Relaxed surfaces of Pr2IrAg (P21/m)

Miller indices refer to the conventional cell with roughly a = 6.1 Å, b = 4.5 Å, c = 8.0 Å, beta = 111.6°. A slab's termination, or an adsorbate's site, needn't be the most stable one. Unless it was free, the lattice is the bulk crystal's, which may come from another functional.

A (100) slab (4 Ag, 4 Ir and 8 Pr atoms), relaxed in RPBE:
16
Lattice="4.5643 0 0 0 8.1991 0 0 0 24.5662" pbc="T T F"
Pr 1.141 7.226 7.939
Pr 1.141 2.75 8.026
Ag 3.423 4.959 8.275
Ir 3.423 0.876 8.782
Ir 1.141 4.991 10.221
Ag 1.141 0.913 10.57
Pr 3.423 6.901 10.839
Pr 3.423 3.13 11.077
Pr 1.141 5.069 13.489
Pr 1.141 1.298 13.727
Ag 3.423 7.286 13.996
Ir 3.423 3.208 14.345
Ir 1.141 7.323 15.784
Ag 1.141 3.24 16.291
Pr 3.423 5.449 16.54
Pr 3.423 0.973 16.627

A (100) slab with H added as an adsorbate (8 Ag, 1 H, 8 Ir and 16 Pr atoms), relaxed in RPBE with the first 16 atoms held:
33
Lattice="-9.1285 0 0 -4.5643 -8.1991 0 0 0 24.5662" pbc="T T F"
Pr -7.987 -0.973 6.689
Pr -3.423 -0.973 6.689
Pr -7.987 -5.449 6.776
Pr -3.423 -5.449 6.776
Ag -10.27 -3.24 7.025
Ag -5.705 -3.24 7.025
Ir -10.27 -7.323 7.532
Ir -5.705 -7.323 7.532
Ir -7.987 -3.208 8.971
Ir -3.423 -3.208 8.971
Ag -12.552 -7.286 9.32
Ag -7.987 -7.286 9.32
Pr -5.705 -1.298 9.589
Pr -1.141 -1.298 9.589
Pr -10.27 -5.069 9.827
Pr -5.705 -5.069 9.827
Pr -7.997 -3.119 12.223
Pr -3.426 -3.117 12.214
Pr -12.567 -6.91 12.455
Pr -7.989 -6.905 12.481
Ag -5.669 -0.905 12.773
Ag -1.198 -0.912 12.783
Ir -10.286 -4.998 13.072
Ir -5.719 -4.986 13.074
Ir -7.982 -0.864 14.535
Ir -3.363 -0.872 14.742
Ag -8.006 -4.993 15.028
Ag -3.451 -4.921 15.006
Pr -10.255 -2.754 15.278
Pr -5.769 -2.758 15.27
Pr -10.342 -7.193 15.363
Pr -5.689 -7.225 15.376
H -4.181 -0.847 16.217

A (100) slab with H added as an adsorbate (8 Ag, 1 H, 8 Ir and 16 Pr atoms), relaxed in RPBE with the first 16 atoms held:
33
Lattice="-9.1285 0 0 -4.5643 -8.1991 0 0 0 24.5662" pbc="T T F"
Pr -7.987 -0.973 6.689
Pr -3.423 -0.973 6.689
Pr -7.987 -5.449 6.776
Pr -3.423 -5.449 6.776
Ag -10.27 -3.24 7.025
Ag -5.705 -3.24 7.025
Ir -10.27 -7.323 7.532
Ir -5.705 -7.323 7.532
Ir -7.987 -3.208 8.971
Ir -3.423 -3.208 8.971
Ag -12.552 -7.286 9.32
Ag -7.987 -7.286 9.32
Pr -5.705 -1.298 9.589
Pr -1.141 -1.298 9.589
Pr -10.27 -5.069 9.827
Pr -5.705 -5.069 9.827
Pr -7.987 -3.129 12.248
Pr -3.423 -3.136 12.219
Pr -12.552 -6.894 12.46
Pr -7.987 -6.891 12.475
Ag -5.713 -0.909 12.745
Ag -1.134 -0.909 12.745
Ir -10.276 -4.993 13.079
Ir -5.699 -4.993 13.079
Ir -3.423 -0.91 14.49
Ir -7.987 -0.847 14.58
H -7.987 -2.58 14.819
Ag -7.987 -4.983 15.039
Ag -3.423 -5.04 15.049
Pr -10.359 -2.794 15.289
Pr -5.616 -2.794 15.289
Pr -10.292 -7.244 15.386
Pr -5.683 -7.244 15.386
